Relaxed point defects in Cd2BeO3 (Cmc21)

Each is one defect in a periodic cell, named by the atoms that it adds and removes. Nearby atoms may have rearranged, and its site needn't be the most stable one. Unless it was free, the lattice is the bulk crystal's, which may come from another functional.

One O vacancy (Be12Cd24O35), relaxed in r2SCAN:
71
Lattice="-5.0331 8.6693 0 -5.0331 -8.6693 0 0 -23.1183 9.9444" pbc="T T T"
Cd -3.473 -1.85 0.092
Cd -6.568 3.95 0.052
O -6.395 -3.99 0.245
O -6.423 1.757 0.231
O -3.669 1.768 0.231
O -3.65 -4.062 0.263
O -8.684 -1.104 0.278
O -1.365 -1.144 0.261
O -5.094 -6.313 0.785
O -5.055 -0.505 0.787
O -4.996 5.262 0.789
Be -5.434 -6.444 2.3
Be -4.968 -12.424 2.392
Be -5.039 -0.861 2.403
Cd -6.549 -9.763 2.521
Cd -3.409 -9.476 2.532
Cd -1.769 -6.992 2.489
Cd -8.59 -6.839 2.488
Cd -3.419 -3.987 2.526
Cd -6.628 -3.848 2.503
O -6.455 -7.531 2.73
O -8.649 -4.661 2.727
O -1.327 -4.723 2.707
O -3.637 -1.77 2.683
O -6.402 -1.731 2.772
O -4.909 -11.011 3.248
O -5.072 -5.276 3.241
O -5.054 0.517 3.278
Cd -3.423 -7.612 4.735
Be -5.032 -16.467 4.889
Be -4.995 -10.681 4.87
Be -5.017 -4.921 4.876
Cd -6.564 -13.431 4.967
Cd -3.448 -13.372 4.983
Cd -8.51 -10.484 4.951
Cd -1.59 -10.475 5.024
Cd -6.576 -7.59 5.016
O -8.668 -12.69 5.13
O -6.408 -9.799 5.144
O -3.64 -15.57 5.193
O -1.348 -12.697 5.229
O -6.39 -15.597 5.287
O -3.669 -9.772 5.302
O -5.032 -12.069 5.742
O -4.925 -6.328 5.723
O -5.014 -17.853 5.766
Be -4.989 -24.011 7.357
Cd -3.471 -21.319 7.407
Cd -1.547 -18.422 7.416
Be -5.011 -18.221 7.376
Cd -3.485 -15.522 7.441
Be -5.043 -12.436 7.351
Cd -6.597 -21.289 7.485
Cd -8.493 -18.394 7.522
Cd -6.625 -15.575 7.492
O -1.376 -16.219 7.638
O -6.392 -19.103 7.72
O -3.633 -19.128 7.675
O -6.414 -13.347 7.665
O -3.663 -13.326 7.692
O -8.701 -16.223 7.798
O -5.03 -22.614 8.223
O -4.999 -16.841 8.265
O -5.048 -11.065 8.251
Be -5.046 -28.015 9.849
Be -5.037 -22.252 9.842
Cd -6.608 -24.916 9.909
Cd -1.619 -22.102 9.893
Cd -8.521 -22.037 9.918
Cd -3.44 -19.161 9.928
Be -5.01 -16.471 9.876
